Relaxed crystal structures

Zn3Ta2N3 (R-3m), relaxed in r2SCAN:
{"group": "R-3m", "cell": {"a": 3.026, "c": 38.075}, "sites": [["Ta", "6c", 0, 0, 0.3694], ["N", "3a", 0, 0, 0], ["N", "6c", 0, 0, 0.0665], ["Zn", "6c", 0, 0, 0.1169], ["Zn", "3b", 0, 0, 0.5]]}

Zn3Ta2Se3 (Pmc21), relaxed in r2SCAN:
{"group": "Pmc2_1", "cell": {"a": 22.496, "b": 6.896, "c": 6.607}, "sites": [["Ta", "2a", 0, 0.248, 0.4373], ["Ta", "2a", 0, 0.2482, 0.9375], ["Ta", "4c", 0.0681, -0.0005, 0.1867], ["Ta", "4c", 0.0652, 0.501, 0.1874], ["Zn", "4c", 0.126, 0.25, 0.437], ["Se", "4c", 0.129, 0.2495, 0.9372], ["Zn", "4c", 0.2374, 0.3501, 0.0211], ["Se", "4c", 0.2326, 0.3214, 0.3894], ["Zn", "4c", 0.3224, 0.1626, 0.5161], ["Se", "4c", 0.3219, 0.1693, 0.8873], ["Zn", "4c", 0.4111, 0.3347, 0.0146], ["Se", "4c", 0.4109, 0.3313, 0.3875], ["Zn", "2b", 0.5, 0.1662, 0.5145], ["Se", "2b", 0.5, 0.1682, 0.8874]]}

Zn19Ta14Te18S4 (P-4m2), relaxed in r2SCAN:
{"group": "P-4m2", "cell": {"a": 4.522, "c": 69.595}, "sites": [["Ta", "1a", 0, 0, 0], ["Ta", "1b", 0.5, 0.5, 0], ["Ta", "2g", 0, 0.5, 0.0249], ["Ta", "2g", 0, 0.5, 0.9752], ["Ta", "2e", 0, 0, 0.0484], ["Ta", "2f", 0.5, 0.5, 0.0481], ["Ta", "2g", 0, 0.5, 0.0736], ["Ta", "2g", 0, 0.5, 0.9262], ["S", "2e", 0, 0, 0.0897], ["S", "2f", 0.5, 0.5, 0.0918], ["Zn", "2f", 0.5, 0.5, 0.1248], ["Te", "2g", 0, 0.5, 0.1448], ["Zn", "2e", 0, 0, 0.1664], ["Te", "2g", 0, 0.5, 0.813], ["Zn", "2f", 0.5, 0.5, 0.208], ["Te", "2g", 0, 0.5, 0.2287], ["Zn", "2e", 0, 0, 0.2497], ["Te", "2g", 0, 0.5, 0.7296], ["Zn", "2f", 0.5, 0.5, 0.2913], ["Te", "2g", 0, 0.5, 0.3121], ["Zn", "2e", 0, 0, 0.333], ["Te", "2g", 0, 0.5, 0.6462], ["Zn", "2f", 0.5, 0.5, 0.3747], ["Te", "2g", 0, 0.5, 0.3955], ["Zn", "2e", 0, 0, 0.4164], ["Te", "2g", 0, 0.5, 0.5627], ["Zn", "2f", 0.5, 0.5, 0.4582], ["Te", "2g", 0, 0.5, 0.4791], ["Zn", "1d", 0, 0, 0.5]]}

TaCoZn2 (Fm-3m), relaxed in r2SCAN:
{"group": "Fm-3m", "cell": {"a": 6.047}, "sites": [["Ta", "4a", 0, 0, 0], ["Co", "4b", 0.5, 0.5, 0.5], ["Zn", "8c", 0.25, 0.25, 0.25]]}

Zn14Ta13S15 (P-4m2), relaxed in r2SCAN:
{"group": "P-4m2", "cell": {"a": 3.57, "c": 60.985}, "sites": [["Ta", "1a", 0, 0, 0], ["Ta", "2f", 0.5, 0.5, 0.0245], ["Ta", "2e", 0, 0, 0.049], ["Ta", "2f", 0.5, 0.5, 0.0731], ["Ta", "2e", 0, 0, 0.0981], ["Ta", "2f", 0.5, 0.5, 0.1222], ["Ta", "2e", 0, 0, 0.1468], ["S", "2f", 0.5, 0.5, 0.1646], ["Zn", "2g", 0, 0.5, 0.1909], ["S", "2e", 0, 0, 0.2152], ["Zn", "2g", 0, 0.5, 0.7608], ["S", "2f", 0.5, 0.5, 0.2629], ["Zn", "2g", 0, 0.5, 0.2866], ["S", "2e", 0, 0, 0.3103], ["Zn", "2g", 0, 0.5, 0.666], ["S", "2f", 0.5, 0.5, 0.3577], ["Zn", "2g", 0, 0.5, 0.3814], ["S", "2e", 0, 0, 0.4052], ["Zn", "2g", 0, 0.5, 0.5711], ["S", "2f", 0.5, 0.5, 0.4526], ["Zn", "2g", 0, 0.5, 0.4763], ["S", "1d", 0, 0, 0.5]]}
